Relaxed structures from a DFT study of interstitial Fe in SiC (P63mc); 4H polytype

They can include metastable forms, forms that only their symmetry keeps from distorting, and reference structures, such as a clean host or a free molecule. Many lattices were held, and may come from another functional. Learned potentials proposed many of the starting structures, and made any amorphous part.

A supercell with the defect (80 C, 1 Fe and 80 Si atoms, net moment 2 μB), relaxed in HSE06:
161
Lattice="-6.1558 10.6622 0 7.6948 -2.6655 -10.0772 -12.3116 -5.3311 0" pbc="T T T"
Si -4.622 -2.651 -10.074
Si 4.593 -2.67 -10.075
Si -1.532 -2.645 -10.075
Si -6.145 -0.011 -10.074
Si -4.595 2.662 -10.073
Si -0.015 5.313 -10.075
Fe -9.24 3.553 -8.969
C -6.169 -5.323 -8.194
C -7.694 -2.664 -8.189
C -4.619 -2.654 -8.185
C 1.533 -2.662 -8.188
C 4.598 -2.67 -8.186
C -1.537 -2.649 -8.185
C -9.233 -0.013 -8.194
C -6.147 -0.004 -8.185
C -3.076 0.002 -8.187
C 0.002 0.006 -8.189
C 3.076 0.002 -8.19
C -4.602 2.662 -8.183
C -1.536 2.661 -8.188
C 1.541 2.666 -8.19
C -6.143 5.341 -8.191
C -3.079 5.329 -8.186
C -0.013 5.32 -8.185
C -3.071 -5.235 -8.138
C -10.862 2.615 -8.138
C -7.611 2.626 -8.138
Si -6.156 -3.547 -7.559
Si -0.004 -3.545 -7.558
Si -7.689 -0.89 -7.559
Si -4.616 -0.887 -7.556
Si -1.536 -0.879 -7.559
Si 1.537 -0.886 -7.562
Si 4.609 -0.893 -7.562
Si -3.07 1.775 -7.556
Si 0.003 1.779 -7.561
Si 3.079 1.778 -7.562
Si -4.612 4.438 -7.556
Si -1.545 4.434 -7.557
Si 1.532 4.441 -7.561
Si -3.09 7.106 -7.558
Si -4.661 -6.198 -7.526
Si -3.078 -3.522 -7.538
Si -9.238 1.73 -7.526
Si -6.131 1.765 -7.538
Si -7.652 4.47 -7.523
Si -0.032 7.09 -7.541
C -7.694 -6.223 -5.667
C -9.234 -3.553 -5.667
C -6.156 -3.554 -5.663
C -10.776 -0.884 -5.666
C -7.695 -0.886 -5.662
C -4.619 -0.888 -5.66
C -1.542 -0.885 -5.665
C 1.537 -0.888 -5.666
C -12.33 1.768 -5.65
C -3.076 1.775 -5.661
C 0 1.779 -5.666
C -4.62 4.441 -5.659
C -1.545 4.439 -5.662
C -6.162 7.109 -5.662
C -3.086 7.106 -5.662
C -3.082 -3.537 -5.648
C -9.235 1.776 -5.649
C -6.143 1.769 -5.646
C -10.776 4.444 -5.65
C -7.694 4.445 -5.647
Si 3.081 -0.001 -5.051
Si 1.539 2.672 -5.051
Si -6.159 -5.329 -5.037
Si -7.694 -2.663 -5.045
Si -4.619 -2.66 -5.033
Si -1.542 -2.659 -5.036
Si -9.234 0 -5.037
Si -6.153 -0.002 -5.033
Si -3.08 0 -5.041
Si -0.004 0.001 -5.05
Si -10.783 2.662 -5.042
Si -7.687 2.663 -5.04
Si -4.612 2.664 -5.032
Si -1.539 2.665 -5.043
Si -9.235 5.341 -5.041
Si -6.153 5.335 -5.032
Si -3.08 5.331 -5.039
Si -0.006 5.33 -5.038
Si -4.621 7.997 -5.044
Si -1.546 7.994 -5.038
C -9.228 -5.334 -3.163
C -10.772 -2.658 -3.162
C -7.694 -2.665 -3.155
C -12.313 0 -3.151
C -9.234 0.003 -3.151
C -3.083 -0.002 -3.152
C -0.007 -0.004 -3.162
C -13.851 2.665 -3.151
C -10.774 2.665 -3.15
C -1.54 2.666 -3.153
C -12.31 5.33 -3.151
C -9.234 5.331 -3.15
C -4.618 7.995 -3.154
C -4.621 -2.665 -3.144
C -6.158 -0.002 -3.144
C -7.693 2.666 -3.149
C -4.615 2.666 -3.144
C -6.154 5.332 -3.146
C -3.078 5.331 -3.149
C -7.698 7.996 -3.149
Si -10.773 -4.442 -2.566
Si -7.688 -4.44 -2.531
Si -12.315 -1.773 -2.531
Si -9.229 -1.772 -2.531
Si -6.156 -1.777 -2.516
Si -3.08 -1.778 -2.519
Si -13.85 0.889 -2.52
Si -10.773 0.89 -2.52
Si -7.694 0.892 -2.519
Si -4.619 0.888 -2.518
Si -1.546 0.889 -2.532
Si -15.388 3.55 -2.531
Si -12.311 3.554 -2.52
Si -9.233 3.554 -2.522
Si -6.154 3.555 -2.519
Si -3.077 3.555 -2.518
Si -10.77 6.22 -2.519
Si -7.695 6.219 -2.52
Si -4.615 6.22 -2.518
Si -6.158 8.88 -2.53
C -10.766 -4.442 -0.726
C -12.329 -1.752 -0.637
C -6.158 -1.777 -0.62
C -9.212 -1.746 -0.637
C -13.849 0.889 -0.624
C -10.772 0.892 -0.623
C -7.691 0.899 -0.623
C -4.628 0.889 -0.623
C -1.575 0.891 -0.637
C -15.376 3.526 -0.637
C -12.307 3.554 -0.623
C -9.232 3.553 -0.625
C -6.152 3.558 -0.623
C -3.075 3.554 -0.622
C -13.813 6.224 -0.637
C -10.761 6.219 -0.622
C -7.695 6.21 -0.624
C -4.614 6.222 -0.623
C -9.238 8.883 -0.622
C -6.17 8.853 -0.637
Si -7.696 -2.666 0
Si -10.771 -2.534 -0.02
Si -6.163 0.001 0
Si -10.77 2.666 0
Si -7.691 2.671 -0.002
Si -4.618 2.666 -0.002
Si -1.538 2.664 -0.002
Si -15.275 5.267 -0.022
Si -9.23 5.325 -0.001
Si -6.153 5.332 -0.002
Si -3.077 5.331 -0.001
Si -10.776 7.994 0.001
Si -4.617 7.999 -0.002
Si -6.273 10.594 -0.017
